Relaxed point defects in Y2WOs3Si4 (C222)

Each is one defect in a periodic cell, named by the atoms that it adds and removes. Nearby atoms may have rearranged, and its site needn't be the most stable one. Unless it was free, the lattice is the bulk crystal's, which may come from another functional.

One Y vacancy (Os18Si24W6Y11), relaxed in r2SCAN:
59
Lattice="0 -9.991 0 8.7403 4.9955 0 0 0 11.6516" pbc="T T T"
Os 0 -4.983 0.005
W 2.872 -5.019 0.028
Os 5.827 -4.996 0.002
W 0.041 0.023 0.028
Os 2.913 -0.013 0.005
W 5.827 0 0.058
Y 4.373 -2.532 1.442
Y 7.28 2.532 1.442
Si 4.399 -6.247 1.517
Si 1.413 -3.713 1.503
Si 7.255 -3.744 1.517
Si 1.501 -1.282 1.503
Si 7.377 -1.305 1.506
Si 4.277 1.305 1.506
Os 0.019 -4.991 2.884
Os 2.901 -4.969 2.914
Os 5.827 -4.996 2.911
Os 0.012 -0.026 2.914
Os 2.894 -0.005 2.884
Os 5.827 0 2.858
Si 1.497 -8.711 4.28
Si 1.417 -6.276 4.28
Si 4.406 -3.729 4.31
Si 4.325 -1.245 4.292
Si 7.329 1.245 4.292
Si 7.248 3.729 4.31
Y 1.457 -2.498 4.386
Y 7.286 -2.493 4.365
Y 4.368 2.493 4.365
Os 0.013 -5 5.815
W 2.896 -4.996 5.822
Os 5.827 -4.996 5.817
W 0.017 0.001 5.822
Os 2.9 0.005 5.815
W 5.827 0 5.807
Y 1.457 -7.493 7.274
Si 4.416 -6.255 7.33
Si 1.41 -3.73 7.339
Si 7.238 -3.736 7.33
Y 4.366 -2.496 7.282
Si 1.504 -1.266 7.339
Si 7.322 -1.252 7.331
Si 4.331 1.252 7.331
Y 7.287 2.496 7.282
Os 0.004 -9.986 8.724
Os 0.001 -4.998 8.74
Os 2.909 -5 8.724
Os 5.827 -4.996 8.746
Os 2.912 0.003 8.74
Os 5.827 0 8.743
Si 1.504 -8.72 10.145
Si 1.409 -6.266 10.145
Si 4.39 -3.754 10.156
Y 1.457 -2.498 10.209
Y 7.272 -2.497 10.19
Si 4.336 -1.255 10.151
Si 7.318 1.255 10.151
Y 4.382 2.497 10.19
Si 7.264 3.754 10.156
